Relaxed structures: amorphous SiO2/HfO2 with an oxide layer of 75% C and 25% Ge

Each slab has the added oxide between SiO2 below and HfO2 above. Learned potentials melted, quenched and relaxed it. DFT then relaxed only its middle, for up to 12 steps.

A slab (C6Ge2Hf24O112Si24), relaxed in r2SCAN:
168
Lattice="10.5 0 0 0 10.5 0 0 0 30" pbc="T T F"
O 3.696 0.195 5.284
O 1.957 2.213 5.322
O 0.95 10.071 5.371
O 6.264 9.827 5.484
Si 2.177 0.62 5.744
O 9.173 5.46 5.748
O 7.103 7.134 5.658
O 8.821 9.131 5.667
O 6.562 4.452 5.752
O 1.336 4.87 5.838
O 0.394 7.495 5.999
Si 5.102 0.3 6.141
O 3.919 3.954 6.097
Si 7.304 8.705 6.112
Si 2.313 3.588 6.188
Si 7.601 5.665 6.195
Si 10.387 9.056 6.155
O 5.554 1.892 6.261
Si 0.138 5.901 6.349
Si 5.445 3.518 6.555
O 2.238 0.575 7.353
O 4.855 10.169 7.625
O 2.057 3.175 7.736
O 6.982 8.707 7.726
O 10.259 9.547 7.698
O 7.612 5.646 7.817
O 0.058 5.784 7.963
O 5.776 3.847 8.145
Si 1.889 1.726 8.42
O 4.657 7.613 8.53
Si 5.565 8.991 8.491
O 0.335 1.472 8.817
Si 6.919 4.729 8.949
Si 10.296 10.442 9.026
O 2.034 6.983 9.218
Si 0.808 5.89 9.408
O 3.046 1.515 9.5
O 7.905 3.636 9.617
Si 3.63 6.957 9.606
O 8.834 0.046 9.764
O 3.94 5.355 9.816
O 1.513 4.536 10.047
O 5.708 9.593 9.955
O 6.541 5.765 10.137
O 0.769 9.756 10.222
O 6.213 1.771 10.374
O 10.202 6.239 10.54
Si 2.933 4.575 10.841
Si 7.325 2.843 10.905
Si 5.787 0.319 10.984
Si 3.158 1.6 11.098
O 3.857 7.686 11.054
Si 8.528 0.407 11.34
O 3.435 3.16 11.409
O 4.315 0.587 11.625
O 1.698 1.198 11.632
O 8.523 2.01 11.565
Si 6.758 5.539 11.742
Si 0.826 10.333 11.764
O 6.715 3.922 11.941
O 7.086 10.374 11.877
O 2.905 5.556 12.149
Si 9.81 5.882 12.093
O 8.196 6.1 12.222
O 9.766 10.405 12.214
Si 4.006 6.776 12.405
O 10.18 4.333 12.529
O 5.532 6.244 12.515
O 0.123 6.88 13.069
O 1.395 9.812 13.231
O 5.765 1.884 13.782
O 3.435 7.39 13.764
O 0.597 2.109 13.861
Si 0.284 3.703 13.922
Hf 1.64 6.627 14.299
O 1.479 4.668 14.405
Ge 0.939 0.513 14.479
C 6.646 1.707 14.512
O 6.331 8.296 14.518
O 9.514 3.87 14.996
O 6.722 5.048 15.084
O 7.527 1.519 15.232
O 9.924 10.411 15.279
C 5.641 8.494 15.41
O 2.221 0.535 15.623
C 7.453 5.785 15.598
O 1.233 7.329 16.029
O 8.173 6.557 16.08
C 9.751 3.665 16.292
O 4.949 8.701 16.31
O 4.642 2.046 16.537
C 9.765 9.968 16.509
O 0.419 3.332 16.638
C 4.775 3.14 16.894
O 8.667 9.553 16.882
O 8.779 3.845 17.063
O 4.878 4.25 17.201
Ge 1.99 0.178 17.332
O 0.284 9.943 17.335
O 2.757 9.207 17.78
Hf 1.288 7.45 18.006
O 2.275 1.625 18.223
O 0.814 5.553 18.366
O 6.622 2.119 18.613
O 3.204 6.911 18.564
O 6.311 7.328 18.564
O 9.813 7.655 18.622
O 9.882 1.887 18.673
O 6.286 9.797 18.676
Hf 0.918 3.447 18.78
Hf 7.973 8.59 18.834
Hf 4.584 8.559 18.866
Hf 8.242 3.148 19.036
O 7.811 5.057 19.447
O 2.591 3.941 19.603
O 4.246 10.184 19.942
O 10.006 4.149 19.974
O 8.413 10.076 20.026
O 1.28 10.212 19.98
Hf 6.28 0.863 20.059
Hf 9.87 6.132 20.102
Hf 2.88 1.123 20.243
Hf 3.078 5.729 20.215
Hf 6.333 6.107 20.208
Hf 10.106 0.669 20.264
O 4.857 4.915 20.308
O 1.184 6.955 20.592
O 8.148 7.38 20.616
O 4.67 7.527 20.637
O 4.672 2.025 20.7
O 8.095 2.068 20.727
O 1.098 2.168 20.699
O 2.901 0.911 22.318
O 6.405 0.911 22.318
O 9.904 0.911 22.319
O 2.908 6.162 22.318
O 6.41 6.161 22.314
O 9.905 6.16 22.317
O 2.909 3.439 22.518
O 6.411 3.44 22.515
O 9.908 3.439 22.516
O 2.908 8.69 22.512
O 6.407 8.689 22.509
O 9.908 8.689 22.512
Hf 1.157 2.327 22.804
Hf 4.66 2.329 22.802
Hf 8.158 2.326 22.804
Hf 1.158 7.578 22.799
Hf 4.657 7.577 22.798
Hf 8.158 7.577 22.797
Hf 2.909 4.913 23.904
Hf 6.411 4.916 23.902
Hf 9.908 4.913 23.904
Hf 2.907 10.165 23.902
Hf 6.406 10.162 23.901
Hf 9.906 10.163 23.902
O 1.155 0.959 24.276
O 4.655 0.96 24.274
O 8.156 0.96 24.279
O 1.157 3.767 24.332
O 4.662 3.769 24.329
O 8.159 3.77 24.329
O 1.159 6.208 24.273
O 4.66 6.209 24.271
O 8.158 6.212 24.275
O 1.157 9.018 24.325
O 4.658 9.017 24.325
O 8.155 9.019 24.322

A slab (C6Ge2Hf24O112Si24), relaxed in r2SCAN:
168
Lattice="10.5 0 0 0 10.5 0 0 0 30" pbc="T T F"
O 8.274 3.358 5.182
O 6.327 1.685 5.264
O 5.627 4.313 5.498
O 10.084 5.055 5.591
O 4.597 10.316 5.624
O 1.891 0.118 5.723
Si 6.782 3.162 5.754
O 0.167 2.249 5.897
Si 9.652 3.538 6.038
O 1.067 7.062 6.044
O 9.786 10.264 6.023
O 9.02 7.674 6.064
O 7.184 9.766 6.126
Si 5.993 0.391 6.191
O 3.303 5.57 6.339
O 3.271 8.268 6.263
Si 3.222 9.884 6.344
Si 0.534 0.724 6.426
Si 10.114 6.482 6.402
Si 8.67 9.215 6.554
Si 4.653 4.762 6.763
Si 2.508 6.942 6.756
O 6.888 3.154 7.382
O 4.352 3.371 7.6
O 9.363 3.619 7.622
O 5.704 0.952 7.715
O 5.41 5.811 7.729
O 3.261 10.345 7.896
O 9.987 6.098 7.994
O 0.81 0.624 8.056
Si 5.638 2.513 8.188
O 8.748 9.251 8.176
O 2.224 7.022 8.348
Si 9.175 4.836 8.66
O 6.569 7.898 8.674
Si 2.168 0.381 8.945
O 7.698 5.417 8.924
Si 6.348 6.304 8.929
Si 7.686 8.851 9.352
O 8.755 1.742 9.573
O 1.86 9.469 9.741
O 2.688 1.6 9.814
O 5.763 2.757 9.76
Si 2.033 7.842 9.771
O 9.927 4.246 9.962
C 9.393 0.988 10.176
O 6.942 10.081 10.156
O 2.173 4.28 10.307
O 5.656 6.102 10.353
O 8.428 7.97 10.488
O 0.737 7.211 10.553
O 10.004 0.219 10.793
O 3.281 7.565 10.782
Si 2.618 2.79 10.907
Si 0.65 4.136 10.994
Si 5.66 2.816 11.376
O 1.136 2.688 11.664
O 4.039 2.744 11.681
Si 6.677 10.438 11.738
O 6.605 1.578 11.902
Si 5.913 5.825 11.916
O 6.197 4.21 12.028
O 0.166 5.144 12.148
Si 0.463 6.738 12.089
Si 8.241 7.948 12.103
O 5.253 10.025 12.346
O 7.145 6.768 12.444
Si 3.319 7.29 12.376
O 7.758 9.468 12.526
O 4.535 6.239 12.673
O 9.693 7.54 12.715
O 1.863 6.782 12.878
O 3.456 8.603 13.272
O 9.62 1.817 13.515
Si 4.548 9.642 13.741
C 9.239 2.861 13.873
O 8.833 3.894 14.221
O 3.813 0.377 14.535
O 3.137 3.294 14.51
O 5.614 8.888 14.731
C 2.081 3.667 14.828
O 1.024 4.06 15.138
O 0.619 7.394 15.385
O 9.31 9.587 15.377
O 6.872 4.754 15.845
C 1.286 6.828 16.128
C 9.086 10.467 16.082
Ge 3.335 0.076 16.209
C 7.716 5.406 16.235
O 3.241 8.778 16.201
Ge 5.008 8.62 16.379
O 8.594 6.062 16.621
O 8.845 0.883 16.769
O 1.958 6.207 16.874
O 2.031 0.841 17.025
O 5.1 10.414 16.965
O 5.489 7.206 17.147
O 7.18 4.982 18.812
O 0.022 10.164 18.843
O 0.044 2.143 18.892
O 3.67 2.067 18.852
O 7.068 2.131 18.862
O 0.031 4.938 18.854
O 0.054 7.436 18.885
O 3.531 10.018 18.91
O 7.133 10.152 18.855
Hf 5.572 6.327 19.03
O 3.543 7.045 19.023
O 7.271 7.468 19.003
Hf 5.347 0.711 19.084
Hf 1.787 0.78 19.067
Hf 8.828 0.863 19.224
Hf 1.672 6.21 19.186
Hf 8.866 6.091 19.295
O 5.086 4.559 20.032
O 2.056 4.553 20.237
Hf 0.096 3.476 20.34
Hf 7.033 3.494 20.295
Hf 3.627 3.244 20.439
Hf 3.552 8.667 20.391
Hf 0.056 8.803 20.411
Hf 7.128 8.819 20.448
O 1.815 9.828 20.634
O 5.318 9.84 20.615
O 8.822 4.598 20.668
O 8.843 9.939 20.714
O 1.819 2.059 20.819
O 8.827 2.112 20.833
O 5.414 7.325 20.815
O 5.381 2.071 20.875
O 1.749 7.314 20.866
O 8.899 7.357 20.911
O 0.086 3.243 22.532
O 3.593 3.239 22.53
O 7.095 3.243 22.532
O 0.085 8.492 22.527
O 3.593 8.488 22.526
O 7.094 8.491 22.527
O 0.096 0.716 22.725
O 3.597 0.712 22.721
O 7.098 0.715 22.727
O 0.095 5.965 22.725
O 3.596 5.961 22.723
O 7.096 5.964 22.727
Hf 1.847 1.827 23.013
Hf 5.347 1.828 23.012
Hf 8.846 1.832 23.016
Hf 1.846 7.076 23.009
Hf 5.348 7.077 23.01
Hf 8.845 7.081 23.013
Hf 0.094 4.493 24.116
Hf 3.596 4.491 24.113
Hf 7.097 4.492 24.117
Hf 0.095 9.743 24.111
Hf 3.596 9.74 24.108
Hf 7.097 9.742 24.112
O 1.848 0.388 24.538
O 5.346 0.387 24.539
O 8.847 0.389 24.539
O 1.845 3.197 24.484
O 5.346 3.197 24.486
O 8.844 3.199 24.494
O 1.847 5.639 24.539
O 5.345 5.639 24.54
O 8.847 5.641 24.541
O 1.844 8.447 24.478
O 5.345 8.446 24.481
O 8.844 8.448 24.489

A slab (C6Ge2Hf24O112Si24), relaxed in r2SCAN:
168
Lattice="10.5 0 0 0 10.5 0 0 0 30" pbc="T T F"
O 10.432 10.447 5.01
O 2.629 0.649 5.111
O 0.204 5.222 5.108
O 7.85 9.579 5.133
O 2.8 4.302 5.228
O 0.784 2.546 5.288
O 5.471 4.987 5.34
O 8.093 5.905 5.299
O 6.049 7.687 5.492
O 9.876 7.841 5.461
O 5.212 10.276 5.507
Si 1.084 0.961 5.591
Si 1.238 4.073 5.689
Si 9.383 9.387 5.703
O 4.524 2.376 5.823
Si 6.55 6.152 5.806
Si 9.622 6.257 5.808
Si 4.257 4.004 5.923
Si 6.425 9.243 5.891
Si 4.026 0.804 5.979
O 1.032 0.646 7.179
O 1.184 4.244 7.301
O 9.28 9.691 7.308
O 6.723 6.075 7.4
O 9.85 6.064 7.427
O 3.598 0.367 7.513
O 4.113 4.438 7.48
O 6.734 9.429 7.493
Si 2.177 0.593 8.301
O 7.815 1.216 8.347
Si 0.467 5.274 8.321
Si 8.024 10.09 8.257
O 5.628 2.714 8.627
O 2.201 2.083 8.894
Si 4.724 4.03 8.906
Si 6.386 6.415 8.904
O 1.536 6.295 9.016
O 5.327 7.625 9.125
Si 6.924 2.102 9.371
O 10.367 4.391 9.546
O 1.789 10.093 9.523
O 5.675 5.13 9.559
O 7.713 6.652 9.789
O 8.25 9.54 9.763
O 3.569 3.902 10.029
O 7.758 3.285 10.117
Si 2.702 2.583 10.327
O 6.375 1.107 10.509
Si 1.873 6.645 10.577
Si 4.763 7.795 10.643
O 3.456 6.856 10.841
O 4.467 9.361 10.86
O 3.683 1.493 10.953
O 1.177 8.024 10.994
Si 1.292 9.62 11.021
Si 0.371 4.14 11.079
O 1.424 2.917 11.241
Si 8.737 9.481 11.322
Si 7.475 6.785 11.401
O 10.267 10.056 11.391
O 1.185 5.491 11.502
Si 3.941 0.112 11.737
Si 7.986 3.722 11.677
O 5.951 7.318 11.653
O 8.537 7.939 11.857
O 9.589 3.73 11.968
O 7.565 5.271 12.026
Si 6.65 1.049 12.103
O 2.403 10.143 12.12
O 7.831 10.449 12.278
O 7.177 2.561 12.536
O 5.208 0.535 12.729
O 2.891 2.095 14.008
O 0.473 6.933 14.338
C 3.563 2.961 14.356
C 0.877 5.846 14.435
O 1.277 4.754 14.493
O 7 7.048 14.526
O 4.288 3.85 14.614
O 3.783 9.001 14.767
O 0.693 10.175 14.952
C 6.758 6.081 15.099
C 10.329 0.404 15.228
O 9.468 1.143 15.475
O 6.482 5.076 15.635
C 3.473 9.621 15.688
O 5.978 2.204 16.478
O 3.157 10.27 16.607
O 3.204 2.886 16.771
O 3.982 5.935 16.913
O 8.647 6.385 16.905
Hf 4.724 4.134 17.038
O 6.846 0.222 17.156
O 1.103 6.561 17.183
C 6.379 1.386 17.338
Ge 10.06 7.325 17.339
O 9.51 9.014 17.308
Ge 2.522 2.66 18.396
Hf 2.905 6.684 18.397
O 4.09 8.394 18.449
O 1.424 1.103 18.543
O 1.2 3.851 18.466
O 6.404 4.606 18.499
O 6.366 1.803 18.615
O 6.952 8.124 18.636
Hf 8.227 9.806 18.639
O 8.985 1.238 18.748
Hf 7.755 6.197 18.741
O 1.647 8.451 18.672
O 3.786 4.141 18.851
O 3.794 1.43 18.958
Hf 2.935 10.049 19.006
O 9.075 4.697 19.206
O 9.586 7.209 19.193
Hf 8.075 2.957 19.345
O 4.366 6.446 20.002
Hf 0.156 1.107 20.143
Hf 5.483 8.209 20.057
O 9.663 9.748 20.137
Hf 0.393 4.396 20.157
Hf 0.472 8.189 20.212
Hf 5.269 1.375 20.438
Hf 5.203 4.554 20.37
O 1.489 6.28 20.369
O 4.382 9.957 20.414
O 6.936 10.034 20.54
O 1.558 2.74 20.708
O 9.577 2.758 20.665
O 6.739 2.993 20.735
O 7.055 6.386 20.682
O 1.67 9.965 20.676
O 4.274 2.93 21.072
O 5.671 8.188 22.137
O 0.411 0.95 22.327
O 0.493 4.733 22.265
O 5.627 4.981 22.3
O 0.466 8.044 22.301
O 5.792 1.18 22.44
O 3.058 4.684 22.442
O 2.981 8.146 22.383
O 2.998 1.028 22.528
Hf 2.158 2.892 22.669
O 8.253 4.384 22.732
Hf 1.951 6.346 22.688
Hf 6.984 9.841 22.675
Hf 1.869 9.842 22.752
Hf 7.194 6.211 22.859
O 8.229 8.236 22.903
O 8.303 0.752 23.328
Hf 7.105 2.689 23.818
Hf 4.468 8.119 23.797
Hf 9.832 4.57 23.916
Hf 4.52 0.932 24.049
Hf 10.065 1.232 24.049
Hf 4.587 4.82 23.951
Hf 9.89 7.911 23.953
O 3.744 2.897 24.12
O 0.828 2.896 24.195
O 5.816 6.649 24.233
O 5.763 9.655 24.245
O 0.637 6.322 24.257
O 3.324 6.437 24.286
O 8.697 6.262 24.376
O 0.236 9.807 24.401
O 3.213 9.779 24.358
O 6.276 4.175 24.737
O 8.915 2.842 24.757
O 6.045 1.623 25.057

A slab (C6Ge2Hf24O112Si24), relaxed in r2SCAN:
168
Lattice="10.5 0 0 0 10.5 0 0 0 30" pbc="T T F"
O 8.019 7.15 5.191
O 6.321 9.27 5.296
O 5.318 6.712 5.442
O 8.17 0.663 5.646
O 4.869 4.063 5.583
O 5.598 1.404 5.818
O 0.346 6.641 5.838
Si 6.573 7.713 5.769
O 3.066 2.214 5.996
Si 6.651 0.181 6.083
O 2.818 5.676 6.089
O 0.367 1.914 6.234
Si 4.449 5.534 6.183
Si 9.285 6.987 6.229
Si 4.62 2.615 6.316
O 8.524 3.012 6.415
Si 9.27 1.555 6.511
O 1.88 10.378 6.561
Si 1.857 1.486 6.793
Si 1.638 6.504 6.84
O 9.398 8.479 6.882
O 8.886 5.684 7.112
O 2.342 7.92 7.16
O 6.735 7.722 7.389
Si 8.494 4.187 7.528
O 6.513 10.289 7.681
O 9.37 0.597 7.834
O 4.791 5.529 7.779
Si 1.972 9.331 7.795
O 4.869 2.918 7.917
Si 9.541 9.507 8.138
O 7.057 4.287 8.228
O 1.124 5.967 8.306
O 2.27 1.735 8.381
Si 6.81 8.898 8.498
O 9.59 3.572 8.556
Si 5.484 4.293 8.573
O 0.569 9.319 8.631
O 3.149 9.835 8.787
O 8.32 9.056 9.126
Si 3.041 0.79 9.555
O 5.753 8.485 9.648
Si 0.993 6.001 9.885
Si 9.567 3.934 10.101
O 4.555 1.098 10.15
O 5.228 4.523 10.156
O 10.027 5.471 10.323
O 1.216 7.494 10.415
O 8.063 3.787 10.611
O 2.076 5.03 10.609
O 0.037 2.889 10.842
O 2.154 0.722 10.927
Si 5.142 8.305 11.144
O 3.528 8.309 11.331
Si 5.423 0.878 11.541
O 6.858 1.693 11.597
Si 5.286 5.126 11.68
O 5.566 6.772 11.657
Si 2.009 7.915 11.755
O 5.609 9.755 11.832
Si 7.535 3.143 11.983
Si 2.268 5.038 12.231
O 1.213 9.197 12.337
Si 1.673 0.259 12.417
O 3.865 4.785 12.439
Si 0.051 2.821 12.457
O 6.438 4.261 12.484
O 4.639 1.649 12.733
O 1.973 6.586 12.726
O 0.53 1.335 12.89
O 8.943 3.007 12.886
O 1.182 3.973 12.89
O 2.736 0.164 13.633
Ge 3.968 1.242 14.277
O 2.786 2.449 14.991
O 4.07 7.687 15.106
O 5.416 2.163 15.343
O 0.565 5.759 15.504
O 4.702 0.128 15.556
O 9.665 3.352 15.617
O 0.082 9.403 15.705
C 3.396 7.379 15.988
C 5.479 1.091 16.063
O 3.594 4.158 16.131
C 3.039 2.966 16.16
C 10.287 6.226 16.213
C 1.101 9.682 16.187
C 9.559 2.423 16.291
O 2.135 9.949 16.651
O 2.67 7.053 16.849
O 9.485 6.71 16.914
O 9.464 1.469 16.961
O 6.143 0.948 17.092
O 2.736 2.373 17.204
O 5.666 5.952 17.322
Ge 4.612 4.635 17.552
O 5.008 3.24 18.514
O 3.588 5.236 18.852
O 7.8 8.067 18.888
O 0.685 0.296 18.983
O 0.648 2.789 18.959
O 7.818 2.802 18.959
O 0.699 5.577 19.007
O 4.237 7.908 19.011
O 0.737 8.056 18.951
O 7.814 0.322 19.067
O 4.193 0.532 19.074
O 7.838 5.581 19.092
Hf 2.323 1.492 19.191
Hf 6.135 1.546 19.2
Hf 6.167 6.921 19.153
Hf 9.481 1.624 19.398
Hf 2.409 6.913 19.368
Hf 9.509 6.851 19.36
O 2.632 3.019 20.485
Hf 0.759 4.202 20.463
Hf 4.3 4.159 20.544
Hf 7.744 4.159 20.493
Hf 0.726 9.44 20.511
Hf 7.748 9.432 20.503
Hf 4.265 9.459 20.461
O 6.02 8.338 20.689
O 5.973 2.988 20.775
O 9.495 3.07 20.827
O 5.862 5.604 20.77
O 2.491 8.349 20.791
O 9.486 8.293 20.787
O 6.002 0.324 20.914
O 2.409 0.35 20.923
O 9.523 0.334 20.982
O 2.473 5.599 20.991
O 9.538 5.583 20.976
O 0.735 4.444 22.622
O 4.23 4.445 22.625
O 7.739 4.447 22.624
O 0.73 9.695 22.617
O 4.24 9.696 22.618
O 7.734 9.697 22.617
O 0.738 1.723 22.805
O 4.233 1.724 22.81
O 7.736 1.723 22.811
O 0.736 6.969 22.815
O 4.235 6.971 22.812
O 7.733 6.972 22.813
Hf 2.485 0.605 23.096
Hf 5.984 0.606 23.099
Hf 9.486 0.604 23.097
Hf 2.485 5.852 23.107
Hf 5.983 5.855 23.104
Hf 9.484 5.853 23.107
Hf 0.737 3.188 24.203
Hf 4.234 3.188 24.205
Hf 7.738 3.188 24.204
Hf 0.735 8.439 24.202
Hf 4.236 8.44 24.201
Hf 7.734 8.443 24.202
O 2.484 2.035 24.631
O 5.984 2.042 24.627
O 9.488 2.039 24.624
O 2.48 4.479 24.581
O 5.985 4.482 24.575
O 9.489 4.481 24.581
O 2.487 7.289 24.633
O 5.983 7.292 24.631
O 9.483 7.291 24.63
O 2.482 9.729 24.564
O 5.987 9.735 24.573
O 9.484 9.733 24.572

A slab (C6Ge2Hf24O112Si24), relaxed in r2SCAN:
168
Lattice="10.5 0 0 0 10.5 0 0 0 30" pbc="T T F"
O 5.676 0.878 5.126
O 5.989 3.707 5.258
O 4.788 8.552 5.342
O 7.83 5.786 5.534
O 5.156 6.067 5.889
Si 5.198 10.013 5.945
Si 5.959 2.256 6.008
Si 6.423 5.077 6.034
O -0.001 6.681 5.981
O 2.629 6.923 6.021
Si 4.192 7.309 6.248
O 2.158 2.069 6.402
O 1.403 4.589 6.398
Si 8.938 6.659 6.388
O 8.448 8.192 6.381
O 8.978 0.225 6.616
O 7.445 2.252 6.631
O 3.774 10.405 6.614
Si 1.363 6.176 6.721
O 10.113 2.678 6.924
O 6.44 9.789 6.966
O 4.737 2.256 7.108
Si 1.163 3.161 7.084
Si 3.377 1.341 7.198
Si 8.837 1.728 7.229
Si 8.029 9.513 7.174
O 6.666 4.734 7.628
O 4.245 7.67 7.846
O 8.926 6.031 7.899
O 1.363 6.406 8.349
O 6.693 7.176 8.469
O 1.645 3.34 8.64
Si 7.486 5.762 8.582
O 2.813 1.052 8.695
O 8.643 1.626 8.836
O 8.263 9.516 8.784
Si 5.213 7.354 9.086
Si 8.104 0.339 9.706
Si 2.13 2.159 9.684
O 4.938 5.926 9.755
Si 1.199 5.974 9.887
O -0.001 4.883 9.972
O 7.842 5.202 10.078
O 4.991 8.578 10.084
O 6.653 0.613 10.421
O 0.812 1.751 10.548
O 2.579 5.406 10.509
O 3.229 2.609 10.775
Si 9.169 4.721 10.88
O 9.082 10.448 10.931
O 0.76 7.088 11.042
Si 4.053 5.768 11.095
O 9.097 3.144 11.286
Si 4.17 8.735 11.523
O 2.729 9.411 11.619
Si 10.429 2.325 11.772
O 4.69 4.487 11.844
Si 6.083 0.523 11.964
O 4.165 7.105 12.007
Si 4.107 2.998 12.062
O 9.495 5.602 12.236
O 5.235 1.874 12.323
O 5.305 9.657 12.358
Si 8.934 0.108 12.515
Si 0.374 6.438 12.476
O 0.745 3.33 12.694
O 7.43 0.504 12.935
O 10.043 1.196 12.879
O 1.642 5.616 13.116
O 9.325 9.176 13.226
O 6.743 5.657 13.327
O 3.196 3.261 13.419
Si 1.806 4.072 13.582
O 0.09 7.462 13.758
C 10.474 8.793 13.839
C 6.168 6.068 14.24
O 0.787 9.433 14.494
O 8.2 3.223 14.995
O 1.409 4.074 15.167
O 9.054 5.325 15.204
O 5.626 6.469 15.195
O 9.086 0.376 15.545
O 3.349 0.507 15.645
C 8.378 4.23 15.591
C 2.292 0.889 15.923
C 8.109 0.243 16.077
O 2.235 6.508 16.133
O 1.253 1.27 16.275
Ge 2.088 4.717 16.608
O 7.146 0.086 16.685
O 3.524 3.76 16.873
O 7.93 4.507 16.864
C 1.953 7.519 16.855
Hf 9.385 6.22 16.954
O 0.697 7.725 17.219
O 2.841 8.341 17.241
O 8.296 7.856 17.305
O 0.535 4.768 17.603
O 5.868 2.519 18.518
O 2.834 5.531 18.533
O 9.334 0.064 18.596
O 2.275 0.148 18.711
Hf 4.121 3.784 18.736
O 5.797 5.079 18.716
Hf 7.764 9.164 18.715
Hf 7.473 3.811 18.834
O 8.901 5.533 18.767
Hf 0.577 9.427 18.825
O 5.729 9.934 18.785
O 9.416 2.956 18.871
O 2.083 3.061 19.04
Hf 3.784 9.218 18.994
Ge 0.468 3.807 19.222
O 9.666 8.225 19.602
O 1.918 8.213 19.738
O 4.293 7.539 19.958
O 7.235 7.591 19.983
Hf 5.817 1.119 20.114
Hf 2.478 6.366 20.204
Hf 9.267 1.307 20.276
Hf 2.237 1.409 20.325
O 4.099 2.273 20.269
Hf 5.762 6.245 20.298
O 7.488 2.336 20.37
O 0.542 5.26 20.443
Hf 8.998 6.574 20.371
O 7.608 10.317 20.627
O 0.452 2.485 20.688
O 4.044 5.025 20.745
O 7.492 5.036 20.747
O 3.956 10.297 20.707
O 0.514 10.421 20.657
O 2.271 0.958 22.373
O 5.771 0.962 22.374
O 9.264 0.963 22.374
O 2.272 6.208 22.372
O 5.769 6.211 22.372
O 9.263 6.212 22.373
O 2.276 3.682 22.564
O 5.776 3.685 22.57
O 9.275 3.686 22.57
O 2.276 8.933 22.566
O 5.777 8.935 22.57
O 9.274 8.937 22.57
Hf 0.525 4.799 22.857
Hf 4.025 4.8 22.857
Hf 7.524 4.802 22.859
Hf 0.526 10.049 22.857
Hf 4.027 10.049 22.858
Hf 7.524 10.052 22.861
Hf 2.276 2.213 23.957
Hf 5.775 2.214 23.96
Hf 9.274 2.216 23.959
Hf 2.276 7.462 23.955
Hf 5.776 7.462 23.959
Hf 9.274 7.465 23.958
O 0.522 0.92 24.327
O 4.026 0.919 24.329
O 7.521 0.923 24.334
O 0.522 6.169 24.325
O 4.025 6.168 24.328
O 7.52 6.172 24.331
O 0.528 3.361 24.383
O 4.023 3.361 24.384
O 7.526 3.364 24.385
O 0.528 8.61 24.383
O 4.025 8.61 24.384
O 7.527 8.613 24.386
